Relaxed point defects in CoNi7Si8 (P-1)

Each is one defect in a periodic cell, named by the atoms that it adds and removes. Nearby atoms may have rearranged, and its site needn't be the most stable one. Unless it was free, the lattice is the bulk crystal's, which may come from another functional.

One interstitial S atom (Co4Ni28SSi32), relaxed in r2SCAN with the lattice free:
65
Lattice="4.1709 -3.8436 -6.7923 -8.3199 7.6743 0.0269 6.8613 7.474 -0.006" pbc="T T T"
Ni 6.442 4.351 -5.97
Ni 0.095 6.775 -5.95
Ni 0.837 -0.736 -5.948
Ni 3.058 0.679 -5.929
Si 5.315 0.833 -5.948
Si 0.893 1.531 -5.907
Ni 4.258 2.957 -5.927
Ni -3.327 3.104 -5.893
Ni -1.125 4.519 -5.916
Si 8.68 4.572 -5.887
Si 1.181 4.651 -5.899
Si 4.16 5.227 -5.888
Si -3.321 5.402 -5.897
Ni 2.274 8.171 -5.872
Si 4.479 8.352 -5.916
Si 0.004 9.037 -5.929
Si 6.136 6.001 -4.497
Si 2.525 -1.012 -4.381
Ni -0.748 0.881 -4.421
Co -4.823 4.558 -4.291
Ni -0.237 10.609 -4.263
Si 2.732 2.241 -4.221
Si 5.825 2.822 -4.216
Si -1.759 2.959 -4.208
Ni 0.526 3.079 -4.206
Co 2.702 4.484 -4.195
Si -1.362 6.057 -4.194
Si 1.64 6.584 -4.191
Ni 3.896 6.831 -4.213
Ni -3.591 6.925 -4.206
Ni -1.458 8.332 -4.22
Si 2.009 9.8 -4.234
Ni 2.95 0.673 -2.579
Si 1.129 4.709 -2.558
Si 4.206 5.221 -2.554
Si -3.365 5.333 -2.557
Si 0.579 11.897 -2.59
Si 1.159 -0.984 -2.52
Si 0.629 1.435 -2.531
Ni 4.247 2.967 -2.528
Ni -3.35 3.093 -2.52
Ni 6.552 4.384 -2.537
Ni -1.133 4.499 -2.516
Co 0.092 6.807 -2.531
Co 5.887 6.799 -2.518
Ni 2.267 8.25 -2.536
Si -3.045 8.514 -2.517
Si 4.516 8.515 -2.529
Si 0.047 9.051 -2.524
Si 2.695 2.225 -0.877
Ni 0.519 3.108 -0.868
Ni 2.704 4.486 -0.87
Si -1.41 6.072 -0.862
Si 1.625 6.634 -0.869
Si -1.762 2.952 -0.822
Ni 3.882 6.831 -0.84
Ni -3.632 6.882 -0.845
Ni -1.453 8.343 -0.833
Si 1.988 9.795 -0.83
Si -2.479 10.475 -0.839
Ni -0.221 10.647 -0.813
Ni -4.886 4.581 -0.741
S -5.834 6.719 -0.669
Ni -0.755 0.878 -0.649
Si 6.066 5.996 -0.545
